Relaxed structures from a DFT study of these cases:
- an O vacancy with added 2 H near the interface of amorphous Al2O3 on amorphous InGaZn4O7
- an O vacancy near the interface of amorphous Al2O3 on amorphous InGaZn4O7

They can include metastable forms and reference structures, such as a clean host or a free molecule. Learned potentials proposed many of the starting structures, and made any amorphous part.

A periodic cell (Al52Ga11H2In11O154Zn44, charge +4), relaxed in r2SCAN:
274
Lattice="11 0 0 0 11 0 0 0 25.5228" pbc="T T T"
O 2.139 0.389 0.038
O 0.26 6.162 0.049
Al 3.595 1.388 0.09
Zn 0.52 1.49 0.139
Zn 3.674 4.413 0.132
O 5.657 4.039 0.193
O 8.467 7.727 0.16
O 0.131 9.314 0.39
Ga 6.616 0.492 0.51
Al 10.587 4.622 0.535
Zn 2.143 6.982 0.538
Zn 5.023 8.567 0.49
O 6.896 9.712 0.616
In 7.445 5.712 0.663
O 3.159 8.866 0.817
Zn 10.292 7.541 1.066
O 5.972 7.133 1.446
Zn 8.63 2.196 1.505
O 2.991 5.558 1.482
O 3.981 1.889 1.717
O 10.415 1.401 1.783
O 6.852 1.304 2.127
O 7.792 3.877 2.122
In 7.715 8.368 2.134
Zn 10.829 10.472 2.086
In 5.754 3.15 2.339
O 10.79 4.396 2.305
O 0.988 7.41 2.344
Zn 4.451 6.436 2.443
O 8.755 6.495 2.377
Zn 1.409 5.487 2.686
Zn 2.467 8.818 2.7
O 9.601 9.209 2.934
O 1.679 10.6 2.932
Ga 3.063 0.895 3.022
Zn 0.248 2.505 3.258
O 4.902 4.805 3.35
In 9.004 4.768 3.634
O 3.864 7.835 3.676
O 7.018 9.526 3.655
Zn 6.322 0.518 3.839
Zn 10.642 7.703 3.766
O 4.403 10.894 3.767
O 2.149 2.31 3.851
O 5.454 2.417 4.402
Zn 5.345 8.875 4.447
O 2.029 5.375 4.53
Ga 8.775 10.013 4.547
O 10.314 0.168 4.741
In 3.467 3.732 4.689
O 10.228 3.271 4.792
Zn 5.791 5.697 4.851
Zn 1.06 10.376 4.885
O 9.991 6.245 5
O 1.045 8.397 5.007
Zn 2.675 7.207 5.123
O 7.699 0.384 5.3
O 7.617 4.954 5.264
O 6.446 7.341 5.536
Zn 4.318 0.457 5.649
Zn 9.449 1.529 5.844
In 0.409 4.767 5.76
O 9.047 8.609 5.756
Ga 8.224 6.832 5.874
O 2.438 0.105 6.107
In 6.489 3.175 6.147
O 4.707 4.59 6.085
O 5.075 9.697 6.189
O 1.895 3.481 6.626
Zn 1.504 1.591 6.734
In 10.829 7.985 6.711
Zn 6.701 10.708 6.832
O 3.375 7.611 6.863
O 5.449 1.371 7
O 8.232 2.365 7.115
Zn 5.418 8.068 7.2
Zn 2.9 9.509 7.311
O 0.626 6.112 7.42
O 10.797 1.395 7.548
O 8.812 6.831 7.699
O 0.972 9.214 7.846
Zn 4.722 5.041 7.947
O 6.271 3.923 8.213
Zn 2.372 6.77 8.237
Zn 9.769 2.777 8.422
O 6.834 9.523 8.353
Zn 4.264 1.089 8.482
Ga 2.029 3.704 8.472
O 5.677 6.665 8.485
Zn 0.204 10.801 8.549
Zn 7.011 2.191 8.679
Zn 7.345 5.533 8.719
Zn 10.306 5.646 8.884
O 3.905 10.21 8.884
O 2.694 2.07 8.963
O 3.141 5.035 9.068
In 8.38 8.388 9.126
O 8.848 4.38 9.175
O 0.46 3.926 9.373
O 9.624 10.019 9.598
O 5.747 1.26 9.87
Zn 5.708 10.116 9.931
O 8.674 1.914 10.013
O 2.481 7.555 9.961
O 10.405 7.058 10.247
O 1.256 10.922 10.247
Zn 5.58 7.213 10.318
O 7.567 6.948 10.4
Ga 8.588 0.21 10.623
In 2.898 9.519 10.619
Ga 8.503 3.603 10.876
In 2.276 1.617 10.972
Zn 3.495 5.065 11.016
Ga 1.059 7.16 11.001
O 4.813 8.762 11.19
Zn 10.905 9.912 11.203
O 7.24 10.163 11.168
Ga 5.479 2.344 11.293
O 6.717 3.717 11.308
Zn 0.523 4.258 11.312
O 3.829 3.162 11.623
O 9.713 4.755 11.672
Zn 8.999 6.717 11.703
O 4.924 6.035 11.842
O 3.511 0.194 11.856
O 1.751 5.695 12.032
O 1.051 8.667 12.04
O 0.751 2.489 12.107
O 9.658 0.065 12.176
Zn 6.45 5.2 12.585
Zn 4.702 7.726 12.841
Ga 10.238 1.645 12.878
O 8.66 2.643 12.911
Zn 7.759 9.53 12.853
O 5.739 1.445 13.016
O 9.074 8.153 13.143
Al 4.176 0.521 13.428
O 8.06 5.827 13.426
Zn 9.43 4.561 13.595
Zn 4.23 3.377 13.725
Zn 10.907 8.442 13.683
Al 2.118 6.153 13.81
Ga 7.129 2.335 13.899
O 6.388 7.998 13.926
O 3.133 7.61 13.976
O 3.227 1.762 14.192
Zn 1.529 2.68 14.153
O 6.169 3.94 14.178
O 0.054 1.331 14.434
O 10.963 3.984 14.395
O 2.998 4.722 14.368
O 0.565 6.758 14.442
O 4.282 9.99 14.394
Al 7.971 7.223 14.546
O 1.157 9.664 14.627
O 7.143 10.383 14.581
Al 2.778 9.044 14.951
Al 5.831 9.282 14.98
Al 0.374 10.994 15.428
O 7.931 1.738 15.507
Al 8.12 0.018 15.835
O 8.966 7.997 15.783
Al 6.099 4.691 15.862
O 7.228 6.213 15.929
Al 10.986 3.997 16.104
O 9.794 10.538 16.114
O 4.729 3.428 16.187
Al 3.194 4.581 16.199
Al 0.537 6.762 16.203
O 1.68 3.481 16.267
O 4.844 5.945 16.426
O 2.224 6.25 16.4
O 1.435 0.607 16.65
O 10.295 5.535 16.679
O 5.965 8.72 16.668
O 2.878 9.249 16.733
O 7.587 4.042 16.772
O 4.84 0.293 16.88
Al 8.46 2.585 16.959
Al 9.701 8.951 16.964
O 10.2 2.779 17.108
O 0.322 8.258 17.136
Al 4.8 2.074 17.306
Al 6.242 7.007 17.292
Al 3.055 0 17.357
Al 1.577 2.174 17.437
Al 8.599 5.421 17.401
O 7.491 10.897 17.49
Al 3.53 6.487 17.723
Al 5.899 10.154 17.745
O 3.204 1.78 17.892
O 3.278 4.745 18.061
Al 1.693 8.821 18.22
O 7.628 6.484 18.428
O 8.348 1.977 18.644
O 5.974 2.417 18.552
O 9.137 9.396 18.581
H 7.274 2.177 18.717
O 5.015 7.018 18.651
O 2.439 7.369 18.817
O 2.24 10.463 18.838
O 1.051 2.977 18.898
Al 8.66 0.147 18.981
O 9.194 4.481 19.005
Al 10.205 2.879 19.158
O 10.377 0.782 19.288
O 5.336 9.929 19.323
Al 2.406 4.085 19.4
O 0.536 9.027 19.693
Al 0.802 10.797 19.806
Al 9.882 8.607 19.943
Al 5.549 3.305 19.982
O 1.291 5.295 20.141
Al 8.257 5.606 20.073
O 3.772 3.288 20.215
O 6.407 4.866 20.19
Al 5.295 6.251 20.211
O 9.396 7.022 20.352
Al 2.29 6.87 20.517
O 7.778 0.031 20.551
Al 4.739 9.001 20.649
O 3.73 5.815 20.869
O 10.566 3.09 20.994
O 5.774 7.612 21.222
O 3.112 8.478 21.152
Al 6.255 0.514 21.255
O 5.634 2.138 21.316
O 1.007 0.471 21.376
Al 0.602 4.458 21.518
O 9.48 9.242 21.516
O 5.023 10.354 21.795
H 3.843 0.555 21.861
Al 3.849 2.863 21.938
Al 10.844 1.667 21.996
O 8.457 5.63 21.965
Al 9.055 7.427 22.135
O 2.178 3.781 22.209
O 1.759 6.672 22.248
Al 8.552 10.509 22.274
O 3.36 1.209 22.418
O 9.29 1.165 22.568
Al 3.324 5.478 22.693
O 4.657 4.17 22.885
Al 2.861 8.148 22.926
Al 1.859 0.312 22.976
O 6.938 0.344 22.963
O 7.632 8.045 22.973
O 10.794 4.848 23.06
Al 5.97 7.317 23.067
O 4.184 6.973 23.287
O 0.886 1.847 23.444
O 7.573 3.417 23.351
Al 8.916 4.71 23.377
O 10.336 7.542 23.401
Al 7.946 1.712 23.594
O 3.211 9.882 23.597
Al 4.984 10.363 23.593
O 0.773 10.151 23.662
Al 0.728 6.414 23.805
Al 1.657 3.463 24.01
Al 6.062 4.256 23.96
O 8.915 9.972 24.024
O 6.59 5.915 24.066
O 2.296 5.205 24.218
O 5.74 8.852 24.155
Al 10.467 9.167 24.197
O 1.786 7.904 24.373
Al 7.632 8.871 24.601
O 3.166 2.783 24.701
O 5.027 0.516 24.982
Al 1.917 9.614 25.14
O 9.04 4.711 25.167
O 7.984 1.486 25.299
O 0.588 3.376 25.43

A periodic cell (Al52Ga11H2In11O154Zn44, charge +4), relaxed in HSE06:
274
Lattice="11 0 0 0 11 0 0 0 25.5228" pbc="T T T"
O 0.264 6.167 0.031
Al 3.6 1.388 0.066
Zn 0.519 1.494 0.104
Zn 3.68 4.414 0.117
O 8.475 7.732 0.148
O 5.664 4.041 0.179
O 0.144 9.319 0.366
Ga 6.625 0.489 0.484
Al 10.593 4.631 0.517
Zn 2.136 6.988 0.522
Zn 5.032 8.562 0.469
In 7.461 5.721 0.647
O 6.904 9.713 0.592
O 3.163 8.864 0.795
Zn 10.303 7.555 1.043
O 5.985 7.131 1.427
Zn 8.637 2.187 1.484
O 2.999 5.57 1.462
O 3.988 1.877 1.694
O 10.432 1.403 1.762
O 6.852 1.303 2.098
O 7.809 3.875 2.108
In 7.724 8.367 2.105
Zn 10.842 10.475 2.077
In 5.779 3.152 2.317
O 10.8 4.407 2.284
O 0.99 7.414 2.331
Zn 4.458 6.439 2.426
O 8.745 6.491 2.361
Zn 1.421 5.497 2.671
Zn 2.476 8.82 2.678
O 9.606 9.204 2.901
O 1.699 10.607 2.925
Ga 3.08 0.903 3.014
Zn 0.265 2.523 3.234
O 4.911 4.801 3.319
In 9.015 4.768 3.614
O 7.031 9.518 3.619
O 3.872 7.838 3.664
Zn 6.326 0.534 3.829
O 2.177 2.327 3.834
Zn 10.638 7.703 3.754
O 4.411 10.922 3.783
O 5.502 2.446 4.369
Zn 5.379 8.857 4.434
O 2.041 5.364 4.519
Ga 8.773 9.999 4.521
In 3.492 3.741 4.648
O 10.306 0.148 4.725
O 10.243 3.276 4.77
Zn 5.815 5.658 4.834
Zn 1.056 10.368 4.876
O 10.006 6.226 4.982
O 1.041 8.389 4.998
Zn 2.676 7.215 5.108
O 7.639 4.947 5.247
O 7.703 0.361 5.282
O 6.444 7.315 5.516
Zn 4.285 0.389 5.676
In 0.424 4.759 5.74
O 9.057 8.577 5.703
Zn 9.44 1.511 5.827
Ga 8.223 6.817 5.847
O 2.405 0.093 6.131
In 6.481 3.153 6.137
O 4.705 4.572 6.065
O 5.118 9.673 6.175
O 1.869 3.483 6.65
In 10.819 7.951 6.678
Zn 1.492 1.599 6.756
Zn 6.7 10.715 6.829
O 3.339 7.621 6.867
O 5.417 1.368 6.981
O 8.204 2.334 7.1
Zn 5.374 8.039 7.169
O 0.609 6.098 7.404
Zn 2.822 9.498 7.355
O 10.779 1.381 7.551
O 8.803 6.848 7.676
O 0.897 9.199 7.831
Zn 4.727 5.039 7.931
O 6.283 3.933 8.179
Zn 2.349 6.758 8.244
Zn 9.735 2.753 8.41
O 6.869 9.591 8.394
Zn 4.251 1.088 8.486
Ga 2.021 3.713 8.49
O 5.681 6.67 8.474
Zn 0.16 10.784 8.565
Zn 6.989 2.201 8.682
Zn 7.359 5.543 8.682
Zn 10.325 5.634 8.907
O 3.89 10.207 8.877
O 2.686 2.081 8.984
O 3.152 5.036 9.065
In 8.375 8.393 9.088
O 8.85 4.374 9.155
O 0.472 3.943 9.406
O 9.599 10.003 9.636
O 5.719 1.282 9.87
O 8.652 1.91 10.014
O 2.457 7.58 9.954
Zn 5.718 10.136 9.953
O 1.266 10.909 10.238
O 10.423 7.027 10.278
Zn 5.596 7.211 10.314
O 7.583 6.979 10.378
In 2.908 9.524 10.615
Ga 8.581 0.212 10.651
Ga 8.493 3.605 10.851
In 2.266 1.607 10.975
Zn 3.504 5.059 11.027
Ga 1.069 7.164 11.026
O 4.809 8.761 11.178
Zn 10.915 9.92 11.214
Ga 5.476 2.338 11.312
O 6.719 3.707 11.312
O 7.198 10.259 11.25
Zn 0.515 4.26 11.35
O 3.829 3.159 11.635
O 9.69 4.733 11.671
Zn 8.992 6.724 11.705
O 4.939 6.042 11.839
O 3.496 0.197 11.868
O 1.765 5.702 12.049
O 0.757 2.477 12.115
O 1.045 8.666 12.058
O 9.682 0.083 12.172
Zn 6.45 5.184 12.598
Zn 4.706 7.732 12.84
Ga 10.238 1.652 12.897
O 8.653 2.629 12.948
Zn 7.744 9.534 12.885
O 5.725 1.459 13.036
O 9.066 8.162 13.158
Al 4.168 0.525 13.436
O 8.057 5.84 13.428
Zn 9.404 4.538 13.59
Zn 4.224 3.375 13.734
Zn 10.906 8.435 13.698
Al 2.131 6.162 13.829
Ga 7.124 2.323 13.931
O 6.384 8.018 13.938
O 3.139 7.623 13.986
O 3.23 1.761 14.211
Zn 1.524 2.665 14.172
O 6.17 3.933 14.194
O 0.055 1.328 14.446
O 10.966 3.996 14.383
O 3.019 4.739 14.384
O 4.274 9.999 14.408
O 0.583 6.765 14.464
Al 7.967 7.232 14.552
O 1.148 9.671 14.642
O 7.125 10.399 14.616
Al 2.768 9.053 14.96
Al 5.821 9.29 14.999
Al 0.357 10.993 15.444
O 7.921 1.745 15.542
O 8.952 7.997 15.8
Al 8.1 0.028 15.872
Al 6.109 4.689 15.871
O 7.217 6.212 15.925
Al -0.001 4.02 16.087
O 9.775 10.539 16.118
O 4.736 3.427 16.202
Al 3.198 4.588 16.209
Al 0.545 6.768 16.219
O 1.686 3.49 16.265
O 4.846 5.932 16.445
O 2.229 6.25 16.417
O 1.407 0.606 16.673
O 10.296 5.544 16.674
O 5.949 8.719 16.682
O 2.86 9.259 16.739
O 7.598 4.04 16.778
O 4.815 0.292 16.913
Al 8.495 2.591 16.987
Al 9.693 8.956 16.971
O 10.241 2.786 17.078
O 0.314 8.26 17.147
Al 4.747 2.062 17.281
Al 6.239 7.001 17.291
Al 3.021 0.002 17.369
Al 1.522 2.184 17.437
Al 8.607 5.417 17.41
O 7.462 10.908 17.516
Al 3.532 6.478 17.737
Al 5.886 10.145 17.763
O 3.167 1.79 17.888
O 3.281 4.736 18.072
Al 1.688 8.817 18.229
O 7.621 6.478 18.422
O 8.411 1.988 18.638
H 6.927 2.207 18.602
O 5.93 2.428 18.566
O 9.14 9.428 18.578
O 5.015 7.022 18.654
O 2.438 7.366 18.82
O 1.03 2.978 18.909
O 2.243 10.451 18.853
Al 8.667 0.195 18.99
O 9.201 4.497 18.999
Al 10.162 2.849 19.163
O 10.4 0.765 19.344
O 5.341 9.94 19.347
Al 2.397 4.067 19.397
O 0.536 9.02 19.7
Al 0.816 10.782 19.832
Al 9.873 8.631 19.938
Al 5.542 3.332 20.04
O 1.305 5.288 20.146
Al 8.268 5.619 20.064
O 3.772 3.276 20.223
O 6.408 4.875 20.193
Al 5.301 6.263 20.211
O 9.373 7.05 20.339
Al 2.304 6.858 20.515
O 7.785 0.03 20.558
Al 4.744 9.002 20.659
O 3.745 5.808 20.867
O 10.558 3.09 20.995
O 3.124 8.466 21.149
O 5.78 7.616 21.223
Al 6.264 0.503 21.261
O 5.641 2.127 21.314
O 1.044 0.476 21.387
Al 0.602 4.447 21.509
O 9.488 9.245 21.521
O 5.024 10.357 21.803
H 3.852 0.554 21.886
O 8.477 5.632 21.949
Al 10.855 1.658 21.974
Al 3.829 2.859 21.954
Al 9.059 7.434 22.123
O 2.179 3.773 22.203
O 1.774 6.665 22.24
Al 8.562 10.517 22.267
O 3.375 1.205 22.445
O 9.304 1.164 22.562
Al 3.33 5.478 22.685
O 4.664 4.163 22.878
Al 2.87 8.137 22.917
Al 1.865 0.326 23
O 6.953 0.345 22.959
O 7.638 8.038 22.968
O 10.805 4.848 23.052
Al 5.978 7.314 23.061
O 7.584 3.42 23.343
O 4.195 6.966 23.282
O 0.878 1.854 23.437
Al 8.925 4.715 23.364
O 10.344 7.538 23.384
Al 7.959 1.715 23.577
O 3.217 9.866 23.591
O 0.782 10.145 23.643
Al 4.978 10.351 23.592
Al 0.735 6.411 23.787
Al 1.653 3.471 24
Al 6.072 4.255 23.953
O 8.926 9.969 24.013
O 6.6 5.911 24.054
O 5.748 8.847 24.142
O 2.301 5.205 24.203
Al 10.478 9.162 24.172
O 1.788 7.9 24.352
Al 7.643 8.872 24.586
O 3.162 2.787 24.691
O 5.032 0.512 24.969
Al 1.923 9.607 25.116
O 9.046 4.721 25.152
O 7.989 1.486 25.278
O 0.589 3.384 25.419
O 2.145 0.392 25.504

A periodic cell (Al52Ga11H2In11O154Zn44, charge +4), relaxed in HSE06:
274
Lattice="11 0 0 0 11 0 0 0 25.5228" pbc="T T T"
O 2.146 0.389 0.006
O 0.265 6.169 0.031
Al 3.601 1.384 0.072
Zn 0.527 1.496 0.113
Zn 3.683 4.414 0.122
O 8.477 7.735 0.15
O 5.666 4.043 0.186
O 0.145 9.323 0.364
Ga 6.623 0.489 0.486
Al 10.595 4.632 0.517
Zn 2.139 6.989 0.52
Zn 5.033 8.562 0.469
O 6.904 9.713 0.592
In 7.462 5.721 0.653
O 3.163 8.862 0.793
Zn 10.305 7.558 1.043
O 5.985 7.133 1.43
Zn 8.637 2.186 1.483
O 2.999 5.572 1.463
O 3.994 1.874 1.698
O 10.432 1.404 1.765
O 6.854 1.301 2.1
O 7.811 3.873 2.111
In 7.725 8.369 2.107
Zn 10.844 10.476 2.079
In 5.781 3.151 2.321
O 10.802 4.407 2.284
O 0.988 7.416 2.332
Zn 4.459 6.44 2.429
O 8.743 6.491 2.364
Zn 1.421 5.5 2.673
Zn 2.476 8.82 2.676
O 9.607 9.205 2.902
O 1.699 10.606 2.93
Ga 3.08 0.902 3.015
Zn 0.265 2.523 3.237
O 4.911 4.801 3.321
In 9.016 4.768 3.616
O 7.031 9.519 3.621
O 3.87 7.839 3.666
Zn 6.326 0.535 3.832
O 2.178 2.327 3.833
Zn 10.637 7.704 3.756
O 4.411 10.921 3.786
O 5.504 2.446 4.372
Zn 5.378 8.857 4.436
O 2.041 5.364 4.521
Ga 8.772 9.999 4.523
In 3.492 3.74 4.649
O 10.306 0.148 4.729
O 10.243 3.277 4.772
Zn 5.813 5.658 4.837
Zn 1.054 10.367 4.878
O 10.007 6.225 4.983
O 1.04 8.388 5
Zn 2.675 7.215 5.11
O 7.639 4.948 5.249
O 7.702 0.36 5.287
O 6.442 7.316 5.519
Zn 4.284 0.39 5.678
In 0.425 4.759 5.742
O 9.056 8.575 5.704
Zn 9.438 1.51 5.832
Ga 8.221 6.816 5.849
O 2.403 0.093 6.133
In 6.48 3.153 6.141
O 4.703 4.571 6.067
O 5.115 9.672 6.177
O 1.868 3.482 6.653
In 10.817 7.95 6.68
Zn 1.488 1.597 6.757
Zn 6.697 10.715 6.832
O 3.337 7.62 6.869
O 5.415 1.368 6.984
O 8.203 2.336 7.104
Zn 5.372 8.038 7.171
O 0.608 6.097 7.407
Zn 2.82 9.498 7.356
O 10.776 1.38 7.554
O 8.803 6.847 7.678
O 0.895 9.2 7.834
Zn 4.723 5.038 7.934
O 6.279 3.933 8.183
Zn 2.347 6.757 8.247
Zn 9.733 2.754 8.415
O 6.865 9.589 8.395
Zn 4.247 1.089 8.488
Ga 2.018 3.711 8.493
O 5.677 6.67 8.476
Zn 0.158 10.784 8.569
Zn 6.987 2.201 8.686
Zn 7.355 5.543 8.688
Zn 10.32 5.635 8.906
O 3.887 10.207 8.878
O 2.682 2.08 8.99
O 3.147 5.035 9.068
In 8.372 8.393 9.09
O 8.845 4.375 9.163
O 0.466 3.94 9.406
O 9.597 10.002 9.639
O 5.715 1.282 9.872
O 8.649 1.91 10.017
O 2.453 7.581 9.957
Zn 5.715 10.136 9.953
O 1.262 10.91 10.244
O 10.421 7.024 10.28
Zn 5.591 7.211 10.316
O 7.579 6.979 10.38
In 2.905 9.524 10.615
Ga 8.579 0.211 10.653
Ga 8.489 3.603 10.858
In 2.261 1.608 10.983
Zn 3.501 5.055 11.031
Ga 1.066 7.163 11.028
O 4.806 8.761 11.18
Zn 10.912 9.918 11.219
O 7.195 10.258 11.25
Ga 5.468 2.338 11.314
O 6.713 3.705 11.317
Zn 0.509 4.26 11.347
O 3.823 3.157 11.64
O 9.686 4.732 11.679
Zn 8.988 6.722 11.706
O 4.934 6.043 11.84
O 3.493 0.194 11.869
O 0.751 2.481 12.123
O 1.76 5.699 12.051
O 1.04 8.663 12.063
O 9.679 0.082 12.175
Zn 6.442 5.183 12.6
Zn 4.705 7.734 12.842
Ga 10.232 1.651 12.902
O 8.646 2.626 12.945
Zn 7.74 9.528 12.88
O 5.716 1.457 13.04
O 9.063 8.159 13.158
Al 4.16 0.522 13.439
O 8.049 5.84 13.43
Zn 9.394 4.539 13.597
Zn 10.904 8.429 13.703
Zn 4.221 3.365 13.753
Al 2.129 6.16 13.83
Ga 7.117 2.322 13.926
O 6.38 8.018 13.943
O 3.137 7.619 13.987
O 3.213 1.756 14.206
Zn 1.513 2.671 14.176
O 6.167 3.934 14.197
O 10.933 3.976 14.412
O 3.006 4.731 14.387
O 4.274 9.997 14.409
O 0.047 1.324 14.453
O 0.578 6.754 14.465
Al 7.964 7.232 14.553
O 1.151 9.665 14.646
O 7.132 10.393 14.614
Al 2.772 9.048 14.963
Al 5.822 9.293 15.005
Al 0.371 10.992 15.447
O 7.921 1.737 15.535
O 8.964 7.989 15.797
Al 8.116 0.019 15.862
Al 6.098 4.692 15.875
O 7.216 6.219 15.932
Al 10.981 4.004 16.115
O 9.789 10.533 16.124
O 4.727 3.429 16.201
Al 3.195 4.585 16.213
Al 0.547 6.76 16.221
O 1.674 3.488 16.273
O 4.846 5.942 16.446
O 2.232 6.252 16.416
O 1.428 0.614 16.666
O 10.299 5.54 16.694
O 5.957 8.724 16.688
O 2.872 9.26 16.741
O 7.598 4.053 16.768
O 4.835 0.296 16.909
Al 8.46 2.595 16.971
Al 9.703 8.946 16.968
O 10.198 2.789 17.126
O 0.323 8.256 17.146
Al 4.796 2.079 17.325
Al 6.239 7.006 17.298
Al 3.048 0.006 17.364
Al 1.575 2.182 17.442
Al 8.602 5.425 17.408
O 7.492 10.892 17.512
Al 3.534 6.483 17.736
Al 5.899 10.157 17.765
O 3.199 1.783 17.896
O 3.279 4.744 18.07
Al 1.695 8.825 18.226
O 7.625 6.479 18.43
O 8.349 1.977 18.65
O 5.976 2.43 18.555
O 9.146 9.4 18.582
H 7.301 2.175 18.734
O 5.016 7.022 18.661
O 2.441 7.372 18.821
O 2.24 10.464 18.843
O 1.056 2.983 18.902
Al 8.668 0.146 18.987
O 9.192 4.483 19.008
Al 10.215 2.89 19.159
O 10.378 0.79 19.294
Al 2.415 4.082 19.409
O 5.361 9.941 19.351
O 0.536 9.036 19.693
Al 0.801 10.802 19.805
Al 9.886 8.61 19.943
Al 5.554 3.304 19.987
O 1.303 5.294 20.142
Al 8.257 5.609 20.073
O 3.779 3.284 20.221
O 6.41 4.866 20.195
Al 5.302 6.249 20.214
O 9.388 7.03 20.347
Al 2.308 6.862 20.516
O 7.788 0.034 20.55
Al 4.752 8.995 20.656
O 3.74 5.806 20.867
O 10.576 3.099 20.99
O 3.127 8.465 21.149
Al 6.257 0.503 21.244
O 5.781 7.607 21.224
O 5.636 2.129 21.313
O 1.015 0.482 21.369
Al 0.614 4.462 21.518
O 9.479 9.242 21.512
O 5.023 10.354 21.799
H 3.856 0.554 21.875
Al 3.859 2.859 21.941
Al 10.852 1.673 21.984
O 8.465 5.633 21.958
Al 9.056 7.43 22.128
O 2.188 3.781 22.205
O 1.77 6.664 22.239
Al 8.561 10.518 22.265
O 3.366 1.207 22.421
O 9.3 1.172 22.557
Al 3.33 5.472 22.687
O 6.952 0.344 22.948
O 4.665 4.164 22.889
Al 2.872 8.138 22.917
Al 1.862 0.323 22.972
O 7.637 8.039 22.97
O 10.799 4.854 23.051
Al 5.978 7.312 23.063
O 7.583 3.422 23.347
O 4.193 6.964 23.282
O 0.889 1.854 23.432
Al 8.921 4.719 23.37
O 10.345 7.543 23.384
Al 7.951 1.715 23.574
O 3.216 9.871 23.587
O 0.782 10.153 23.64
Al 4.98 10.352 23.588
Al 0.734 6.414 23.789
Al 1.663 3.469 24.001
Al 6.073 4.258 23.959
O 8.927 9.971 24.009
O 6.601 5.913 24.062
O 5.746 8.848 24.141
O 2.3 5.206 24.208
Al 10.48 9.167 24.172
O 1.787 7.904 24.349
Al 7.644 8.873 24.587
O 3.164 2.785 24.7
O 5.032 0.512 24.966
Al 1.925 9.613 25.115
O 9.046 4.724 25.156
O 7.986 1.484 25.276
O 0.585 3.383 25.41
